Relaxed structures: Fm-3m Li2Te(111) on R-3m B6O(0001)

4 cells of Li2Te(111) on 3 of B6O(0001), with [1-10] along [1-100]; the film is strained by +1.5% and +1.5% in the plane and −0.5% along its normal. The learned potential PET-MAD placed the film on the substrate, for up to three pairs of terminations. DFT then relaxed up to 6 Å on each side of the interface, with the rest of the substrate held and the rest of the film rigid, and the same atoms of each slab alone.

The interface (144 B, 40 Li, 24 O and 20 Te atoms), relaxed in r2SCAN+rVV10:
228
Lattice="0 9.3058 0 -8.0591 -4.6529 0 0 0 46.08" pbc="T T F"
B -6.19 -3.572 6.668
B -5.372 -2.159 6.669
B -7.245 1.081 6.667
B -3.503 1.081 6.668
B -1.873 1.081 6.667
B -2.686 2.494 6.669
B -4.559 5.734 6.667
B -0.817 5.734 6.668
B 0.001 7.147 6.669
O -2.686 -1.55 7.413
O -5.372 3.103 7.413
O 0.001 3.103 7.413
B -6.801 -2.275 7.626
B -3.942 -2.275 7.621
B -2.686 -0.099 7.622
B -6.628 2.378 7.621
B -4.114 2.378 7.626
B -1.255 2.378 7.621
B -5.372 4.554 7.622
B 0 4.554 7.622
B -1.428 7.03 7.626
B -6.802 -3.925 8.283
B -5.373 -1.45 8.283
B -6.628 0.726 8.28
B -4.115 0.728 8.283
B -1.255 0.726 8.28
B -2.687 3.203 8.283
B -3.941 5.379 8.28
B -1.429 5.381 8.283
B 0 7.856 8.283
O -5.372 0.001 8.573
O 0 0.001 8.573
O -2.686 4.654 8.573
B -6.254 -2.591 9.315
B -4.49 -2.591 9.314
B -8.058 0.533 9.315
B -2.685 0.533 9.315
B -7.177 2.062 9.314
B -3.568 2.061 9.315
B -1.804 2.062 9.314
B -5.371 5.186 9.315
B -0.882 6.714 9.315
B -7.169 -2.065 10.623
B -3.576 -2.065 10.623
B -2.686 -0.523 10.623
B -6.263 2.588 10.623
B -4.483 2.588 10.623
B -0.89 2.588 10.623
B -5.373 4.13 10.623
B 0 4.13 10.623
B -1.796 7.241 10.623
O -5.373 0 11.454
O 0 0 11.454
O -2.686 4.653 11.454
B -6.647 -0.736 11.681
B -4.098 -0.736 11.681
B -1.275 -0.736 11.681
B -5.373 1.472 11.681
B 0 1.472 11.681
B -6.784 3.917 11.681
B -3.961 3.917 11.681
B -1.412 3.917 11.681
B -2.686 6.125 11.681
B -6.647 -2.366 12.327
B -4.098 -2.366 12.327
B -2.686 0.079 12.327
B -6.784 2.287 12.327
B -3.961 2.287 12.327
B -1.412 2.287 12.327
B -5.373 4.732 12.327
B 0 4.732 12.327
B -1.275 6.94 12.327
O -5.373 -3.102 12.554
O -2.686 1.551 12.554
O 0 6.204 12.554
B -7.169 -1.037 13.385
B -3.576 -1.037 13.385
B -1.796 -1.037 13.385
B -5.373 2.074 13.385
B 0 2.074 13.385
B -6.263 3.616 13.385
B -4.483 3.616 13.385
B -0.89 3.616 13.385
B -2.686 6.727 13.385
B -6.263 -0.514 14.709
B -4.483 -0.514 14.709
B -0.89 -0.514 14.709
B -5.373 1.028 14.709
B 0 1.028 14.709
B -7.169 4.139 14.709
B -3.576 4.139 14.709
B -1.796 4.139 14.709
B -2.686 5.681 14.709
O -5.373 -3.102 15.54
O -2.686 1.551 15.54
O 0 6.204 15.54
B -6.647 -3.838 15.767
B -5.373 -1.63 15.767
B -6.784 0.815 15.767
B -3.961 0.815 15.767
B -1.412 0.815 15.767
B -2.686 3.023 15.767
B -4.098 5.468 15.767
B -1.275 5.468 15.767
B 0 7.676 15.767
B -6.784 -0.815 16.413
B -3.961 -0.815 16.413
B -1.412 -0.815 16.413
B -5.373 1.63 16.413
B 0 1.63 16.413
B -6.647 3.838 16.413
B -4.098 3.838 16.413
B -1.275 3.838 16.413
B -2.686 6.283 16.413
O -2.686 -1.551 16.64
O -5.373 3.102 16.64
O 0 3.102 16.64
B -7.176 -4.133 17.477
B -5.383 -1.026 17.476
B -6.257 0.521 17.476
B -4.48 0.505 17.48
B -0.893 0.506 17.478
B -8.051 3.628 17.478
B -2.686 3.621 17.456
B -3.581 5.168 17.454
B -1.794 5.169 17.455
B -6.277 -3.61 18.816
B -5.39 -2.071 18.811
B -7.159 1.046 18.813
B -3.575 1.023 18.819
B -1.797 1.022 18.818
B -8.048 2.585 18.817
B -2.686 2.564 18.766
B -4.499 5.694 18.761
B -0.88 5.699 18.764
O -8.05 -1.558 19.584
O -2.69 -1.543 19.593
O -5.381 3.095 19.598
B -3.967 -2.287 19.829
B -4.099 2.365 19.84
B -1.268 2.373 19.835
B -5.375 4.568 19.836
B -0.002 4.568 19.827
B -1.418 7.018 19.837
B -6.8 -2.278 19.903
B -2.69 -0.099 19.905
B -6.632 2.371 19.907
B -2.686 3.192 20.434
B -3.962 5.384 20.432
B -1.424 5.381 20.432
B -5.36 -1.473 20.539
B -6.658 0.718 20.535
B -1.277 0.757 20.538
B -6.763 5.38 20.542
B -0.021 7.811 20.546
B -4.106 0.751 20.551
O -2.692 4.653 20.634
O -5.373 0 20.778
O -0.002 9.302 20.832
B -0.068 5.166 21.45
B -3.534 2.12 21.479
B -1.829 2.125 21.469
B -5.311 5.172 21.485
B -4.467 6.662 21.458
B -0.931 6.652 21.485
B -6.168 -2.636 21.617
B -2.686 0.634 21.615
B -7.274 1.989 21.616
Li -4.341 3.628 22.936
Li -2.8 6.597 22.893
Li -8.039 4.566 22.97
Li -0.215 4.736 23.582
Te -6.937 -2.245 23.764
Te -2.695 -0.226 23.78
Te -6.555 2.386 23.832
Li -1.697 2.355 23.783
Te -2.631 4.698 24.641
Li -5.309 -0.017 24.67
Li -5.28 5.152 25.008
Li -1.198 7.031 25.038
Li -2.626 0.34 26.771
Li -6.806 -2.107 26.896
Li -6.681 2.539 26.922
Li -2.657 4.843 27.217
Te -5.351 0.2 27.624
Te -5.419 4.887 27.792
Te -1.306 7.262 27.786
Te -1.314 2.518 27.861
Li -8.047 -4.426 28.706
Li -4.017 -2.099 28.706
Li -8.047 0.227 28.706
Li -4.017 2.554 28.706
Li -5.359 0.228 30.582
Li -1.329 2.554 30.582
Li -5.359 4.881 30.582
Li -1.329 7.207 30.582
Te -8.045 -4.426 31.506
Te -4.016 -2.099 31.506
Te -8.045 0.227 31.506
Te -4.016 2.554 31.506
Li -6.704 -2.099 32.429
Li -2.674 0.227 32.429
Li -6.704 2.554 32.429
Li -2.674 4.88 32.429
Li -8.045 -4.425 34.305
Li -4.016 -2.099 34.305
Li -8.045 0.228 34.305
Li -4.016 2.554 34.305
Te -6.702 -2.099 35.229
Te -2.673 0.227 35.229
Te -6.702 2.554 35.229
Te -2.673 4.88 35.229
Li -5.363 0.225 36.147
Li -1.333 2.552 36.147
Li -5.363 4.878 36.147
Li -1.333 7.205 36.147
Li -6.694 -2.096 38.008
Li -2.664 0.231 38.008
Li -6.694 2.557 38.008
Li -2.664 4.884 38.008
Te -5.354 0.225 38.952
Te -1.325 2.551 38.952
Te -5.354 4.878 38.952
Te -1.325 7.204 38.952
Li -8.04 -4.426 39.578
Li -4.011 -2.1 39.578
Li -8.04 0.227 39.578
Li -4.011 2.553 39.578

The strained slab of Fm-3m Li2Te(111) alone (40 Li and 20 Te atoms), relaxed in r2SCAN+rVV10:
60
Lattice="0 9.3058 0 -8.0591 -4.6529 0 0 0 30.24" pbc="T T F"
Li -8.056 -4.423 7.068
Li -4.023 -2.1 7.071
Li -8.05 0.228 7.07
Li -4.024 2.556 7.069
Te -6.709 -2.1 7.69
Te -2.681 0.227 7.689
Te -6.71 2.554 7.689
Te -2.68 4.879 7.689
Li -5.361 0.221 8.633
Li -1.338 2.554 8.629
Li -5.37 4.877 8.633
Li -1.333 7.202 8.63
Li -6.721 -2.099 10.489
Li -2.683 0.231 10.488
Li -6.713 2.552 10.489
Li -2.687 4.886 10.487
Te -5.37 0.226 11.414
Te -1.341 2.552 11.413
Te -5.37 4.878 11.414
Te -1.341 7.204 11.413
Li -8.058 -4.428 12.3
Li -4.029 -2.102 12.3
Li -8.058 0.225 12.3
Li -4.029 2.551 12.3
Li -5.37 0.225 14.176
Li -1.341 2.552 14.176
Li -5.37 4.878 14.176
Li -1.341 7.205 14.176
Te -8.057 -4.428 15.1
Te -4.027 -2.102 15.1
Te -8.057 0.225 15.1
Te -4.027 2.551 15.1
Li -6.715 -2.102 16.023
Li -2.685 0.225 16.023
Li -6.715 2.551 16.023
Li -2.685 4.878 16.023
Li -8.056 -4.428 17.899
Li -4.027 -2.101 17.899
Li -8.056 0.225 17.899
Li -4.027 2.552 17.899
Te -6.713 -2.102 18.823
Te -2.684 0.225 18.823
Te -6.713 2.551 18.823
Te -2.684 4.878 18.823
Li -5.374 0.223 19.742
Li -1.345 2.549 19.742
Li -5.374 4.876 19.742
Li -1.345 7.202 19.742
Li -6.705 -2.098 21.602
Li -2.676 0.228 21.602
Li -6.705 2.555 21.602
Li -2.676 4.881 21.602
Te -5.365 0.223 22.546
Te -1.336 2.549 22.546
Te -5.365 4.875 22.546
Te -1.336 7.202 22.546
Li -8.051 -4.429 23.172
Li -4.022 -2.102 23.172
Li -8.051 0.224 23.172
Li -4.022 2.551 23.172
